Relaxed structures: Fm-3m Pt(110) on P-3m1 La2O3(0001)

5 cells of Pt(110) on 4 of La2O3(0001), with [001] along [11-20]; the film is strained by −0.3% and −2.3% in the plane and +2.2% along its normal. The learned potential PET-MAD placed the film on the substrate, for up to three pairs of terminations. DFT then relaxed up to 6 Å on each side of the interface, with the rest of the substrate held and the rest of the film rigid, and the same atoms of each slab alone.

The interface (La24O36Pt45), relaxed in r2SCAN+rVV10:
105
Lattice="3.9241 0 0 0 13.5935 0 0 0 43.2" pbc="T T F"
O 3.923 2.262 6.764
O 1.961 5.66 6.764
O 3.923 9.059 6.764
O 1.961 12.457 6.764
La 1.959 1.127 7.392
La 3.921 4.525 7.392
La 1.959 7.924 7.392
La 3.921 11.322 7.392
O 0.003 0.007 8.927
O 1.965 3.405 8.927
O 0.003 6.803 8.927
O 1.965 10.202 8.927
La 3.921 2.263 10.421
La 1.959 5.662 10.421
La 3.921 9.06 10.421
La 1.959 12.459 10.421
O 1.964 1.134 11.095
O 0.002 4.532 11.095
O 1.964 7.931 11.095
O 0.002 11.329 11.095
O 0 2.266 12.861
O 1.962 5.664 12.861
O 0 9.062 12.861
O 1.962 12.461 12.861
La 1.962 1.133 13.519
La 0 4.531 13.519
La 1.962 7.93 13.519
La 0 11.328 13.519
O 0 0 15.009
O 1.962 3.398 15.009
O 0 6.797 15.009
O 1.962 10.195 15.009
La 0 2.266 16.5
La 1.962 5.664 16.5
La 0 9.062 16.5
La 1.962 12.461 16.5
O 1.962 1.133 17.158
O 0 4.531 17.158
O 1.962 7.93 17.158
O 0 11.328 17.158
O 3.909 2.309 18.904
O 1.942 5.635 18.927
O 0.029 9.061 18.903
O 1.975 12.446 19.157
La 1.95 1.184 19.622
La 3.898 4.548 19.563
La 1.994 7.927 19.595
La 0.012 11.228 19.713
O 3.919 6.77 21.137
O 2.055 9.784 21.102
O 0 0.493 21.224
O 1.868 3.51 21.175
O 0.111 11.469 22.293
La 1.768 5.711 22.544
La 2.071 12.651 22.626
La 0.083 2.41 22.666
La 0.067 9.154 22.676
O 2.033 1.353 23.415
O 3.712 4.668 23.411
O 2.041 7.851 23.35
Pt 2.752 4.579 25.272
Pt 2.652 7.385 25.273
Pt 2.669 10.072 25.337
Pt 2.633 1.781 25.354
Pt 2.678 12.7 25.419
Pt 0.73 5.962 26.53
Pt 0.729 3.209 26.563
Pt 0.702 8.708 26.592
Pt 0.697 0.454 26.662
Pt 0.708 11.37 26.653
Pt 2.677 1.88 28.022
Pt 2.695 4.589 27.985
Pt 2.672 7.291 27.973
Pt 2.671 10.008 28.112
Pt 2.667 12.737 28.158
Pt 0.721 3.243 29.447
Pt 0.721 5.935 29.434
Pt 0.711 0.532 29.487
Pt 0.71 8.626 29.459
Pt 0.714 11.365 29.49
Pt 2.678 1.862 30.883
Pt 2.678 4.581 30.883
Pt 2.678 7.299 30.883
Pt 2.678 10.018 30.883
Pt 2.678 12.737 30.883
Pt 0.716 0.502 32.279
Pt 0.716 3.22 32.279
Pt 0.716 5.939 32.279
Pt 0.716 8.658 32.279
Pt 0.716 11.377 32.279
Pt 2.678 1.86 33.698
Pt 2.678 4.579 33.698
Pt 2.678 7.298 33.698
Pt 2.678 10.016 33.698
Pt 2.678 12.735 33.698
Pt 0.719 0.498 35.202
Pt 0.719 3.217 35.202
Pt 0.719 5.935 35.202
Pt 0.719 8.654 35.202
Pt 0.719 11.373 35.202
Pt 2.682 1.856 36.426
Pt 2.682 4.574 36.426
Pt 2.682 7.293 36.426
Pt 2.682 10.012 36.426
Pt 2.682 12.731 36.426

The strained slab of Fm-3m Pt(110) alone (Pt45), relaxed in r2SCAN+rVV10:
45
Lattice="3.9241 0 0 0 13.5935 0 0 0 25.6" pbc="T T F"
Pt 2.694 1.87 7.291
Pt 2.694 4.589 7.291
Pt 2.694 7.308 7.291
Pt 2.694 10.027 7.291
Pt 2.694 12.745 7.291
Pt 0.732 0.512 8.511
Pt 0.732 3.231 8.51
Pt 0.732 5.949 8.509
Pt 0.732 8.668 8.51
Pt 0.732 11.387 8.511
Pt 2.692 1.873 10.005
Pt 2.692 4.592 10.005
Pt 2.692 7.31 10.005
Pt 2.692 10.029 10.005
Pt 2.692 12.748 10.005
Pt 0.73 0.515 11.392
Pt 0.73 3.234 11.392
Pt 0.73 5.952 11.392
Pt 0.73 8.671 11.392
Pt 0.73 11.39 11.392
Pt 2.692 1.875 12.806
Pt 2.692 4.594 12.806
Pt 2.692 7.313 12.806
Pt 2.692 10.031 12.806
Pt 2.692 12.75 12.806
Pt 0.729 0.515 14.203
Pt 0.729 3.234 14.203
Pt 0.729 5.952 14.203
Pt 0.729 8.671 14.203
Pt 0.729 11.39 14.203
Pt 2.692 1.873 15.621
Pt 2.692 4.592 15.621
Pt 2.692 7.311 15.621
Pt 2.692 10.03 15.621
Pt 2.692 12.748 15.621
Pt 0.733 0.511 17.125
Pt 0.733 3.23 17.125
Pt 0.733 5.949 17.125
Pt 0.733 8.667 17.125
Pt 0.733 11.386 17.125
Pt 2.696 1.869 18.349
Pt 2.696 4.588 18.349
Pt 2.696 7.307 18.349
Pt 2.696 10.025 18.349
Pt 2.696 12.744 18.349
